Relaxed surfaces of Hf7TeO16 (P21)

Miller indices refer to the conventional cell with roughly a = 5.2 Å, b = 5.2 Å, c = 21.6 Å, beta = 98.2°. A slab's termination, or an adsorbate's site, needn't be the most stable one. Unless it was free, the lattice is the bulk crystal's, which may come from another functional.

A (11-4) slab (56 Hf, 128 O and 8 Te atoms), relaxed in r2SCAN with the first 80 atoms held:
192
Lattice="7.3077 0 0 -2.1601 24.7363 0 0 0 27.0996" pbc="T T F"
O 1.547 2.121 11.311
O 4.55 8.145 11.292
O 0.243 14.164 11.295
O 3.827 20.955 11.276
O -0.167 18.326 11.49
Hf 6.431 6.95 11.641
Hf 2.128 12.994 11.61
Te 5.553 19.625 11.575
Hf 3.421 0.925 11.672
Hf -0.377 16.127 11.79
O 1.671 16.748 11.83
Hf 0.967 4.087 11.918
O 1.015 6.215 11.874
Hf 3.972 10.12 11.889
O 4.014 12.259 11.854
Hf 3.129 22.771 11.921
O 5.302 0.159 11.99
Hf 6.022 12.718 12.039
Te 1.838 18.7 12.043
Hf -0.001 0.654 12.108
O 2.969 4.563 12.113
Hf 3.015 6.691 12.067
O 5.977 10.599 12.061
O 5.138 23.241 12.207
Hf 0.563 9.86 12.316
Hf 3.609 15.883 12.262
Hf 4.859 3.831 12.352
Hf -0.24 22.551 12.433
O 6.744 2.64 12.692
O 2.438 8.665 12.669
O 5.415 14.663 12.669
O 1.622 21.499 12.718
O 4.918 6.029 12.847
O 0.625 12.048 12.813
O 3.561 17.938 12.808
O 1.898 0.052 12.884
O -0.469 8.228 13.211
O 2.48 14.32 13.157
O 3.813 2.198 13.255
O -1.088 20.672 13.284
O -0.527 16.484 13.815
O 0.816 4.378 13.941
O 3.811 10.421 13.901
O 3.068 22.913 14.081
O 1.428 18.445 14.188
O 6.991 0.591 14.326
O 2.717 6.594 14.301
O 5.734 12.611 14.27
O 0.176 22.794 14.434
O 5.203 3.959 14.469
O 0.899 9.983 14.45
O 3.899 16.002 14.453
O 3.49 20.165 14.648
Te 1.902 21.464 14.732
Hf -0.23 2.764 14.83
Hf 2.78 8.789 14.798
Hf 5.784 14.832 14.768
Hf 3.279 17.965 14.948
O 4.671 8.054 15.032
Hf 0.321 11.959 15.046
O 0.363 14.097 15.012
O 5.327 18.586 14.987
O 1.651 1.997 15.147
Hf 4.623 5.926 15.076
Hf -0.522 24.61 15.078
Hf -0.636 8.53 15.225
O 2.326 12.437 15.219
Hf 2.371 14.556 15.196
Te 5.494 20.538 15.201
Hf 3.655 2.492 15.266
O 6.625 6.401 15.27
O 3.646 0.343 15.365
Hf -0.042 17.721 15.419
Hf 1.208 5.669 15.509
Hf 4.22 11.699 15.473
Hf 3.416 24.389 15.591
O 3.093 4.478 15.849
O 6.094 10.503 15.826
O 1.764 16.502 15.827
O -2.029 23.338 15.876
O -0.698 12.696 7.537
O 0.761 0.717 7.632
O 3.717 6.708 7.598
O 3.083 19.404 7.651
O 1.511 14.649 7.835
O 5.777 8.99 8.034
O 0.267 19.345 8.022
O 5.144 0.199 8.142
O 2.798 2.997 8.074
O 0.813 6.203 8.132
O 3.756 12.186 8.119
O 4.936 21.775 8.099
Te 1.793 18.181 8.226
Hf 2.816 5.217 8.491
Hf 5.787 11.207 8.485
O 5.274 14.831 8.479
Hf 4.97 23.99 8.503
O 4.771 4.407 8.614
O 0.432 10.416 8.596
O 6.659 2.818 8.682
Hf 0.284 8.28 8.745
O 2.327 8.816 8.658
Hf 3.182 14.207 8.684
O 3.397 16.438 8.687
O -0.369 23.129 8.67
Hf 4.619 2.288 8.778
Hf -0.51 21.031 8.81
O 1.569 21.558 8.832
Hf -0.045 13.977 8.909
Te 5.311 16.725 8.921
Hf 6.721 4.915 9.041
Hf 4.217 7.997 9.026
Hf 2.386 10.891 9.027
Hf 1.239 2.016 9.076
Hf 1.578 23.658 9.07
Hf 3.497 20.815 9.175
O 6.07 6.852 9.548
O 3.086 0.843 9.573
O 1.714 12.816 9.575
O -0.196 16.071 9.625
O 5.281 19.618 9.561
O 1.245 4.194 9.748
O 4.233 10.195 9.725
O 3.421 22.98 9.804
O 6.167 12.418 10.035
O 2.31 18.858 9.995
O 0.17 0.366 10.105
O 3.188 6.371 10.071
O 0.221 8.576 10.717
O 3.176 14.592 10.685
O 4.55 2.534 10.752
O 5.041 16.673 10.906
O -0.552 21.084 10.888
O 6.358 4.771 11.114
O 2.064 10.775 11.102
O 1.173 23.493 11.137
O 5.593 1.888 16.023
O 1.28 7.868 16.021
O 4.295 13.882 15.984
O -0.04 19.779 15.984
O -1.234 16.166 16.33
O 0.161 4.045 16.429
O 3.116 10.076 16.395
O 2.537 22.427 16.562
O 3.202 18.251 16.95
O 0.173 12.265 17.036
O 4.414 6.321 17.052
O 1.697 0.08 17.22
O 5.087 20.23 17.22
O 3.357 2.378 17.37
O 6.406 8.45 17.388
O 2.114 14.446 17.352
O 1.575 5.805 17.587
O 4.568 11.805 17.559
O 0.262 17.819 17.554
O 3.47 24.611 17.634
Hf 2.107 16.642 18.036
Hf -0.399 19.77 17.99
Hf 3.444 4.666 18.103
Hf 0.927 7.724 18.108
Hf -0.887 10.638 18.082
Hf 3.929 13.733 18.076
O 1.63 20.337 18.245
O -0.229 21.97 18.184
Te -1.537 23.478 18.173
Hf 5.252 1.763 18.252
O 5.337 3.898 18.307
Hf -1.258 16.355 18.326
Hf 0.049 4.351 18.393
Hf 3.032 10.355 18.37
O 5.894 14.248 18.441
O 0.992 9.834 18.452
O 4 15.837 18.451
Te 2.127 22.206 18.457
Hf 4.836 7.435 18.645
O 2.871 8.247 18.565
Hf 0.535 13.415 18.62
Hf 3.68 19.322 18.592
O -0.081 2.239 18.719
Hf 2.055 1.58 18.809
O -0.474 6.454 19.012
O 2.525 12.455 18.992
O 0.553 15.642 19.028
O 5.553 18.433 19.007
O 1.9 3.708 19.119
O 4.857 9.658 19.071
O 3.671 21.351 19.194
O 2.554 17.965 19.443
O 3.955 5.938 19.535
O -0.397 11.949 19.507
O 3.861 1.363 19.615
O -0.841 24.533 19.623
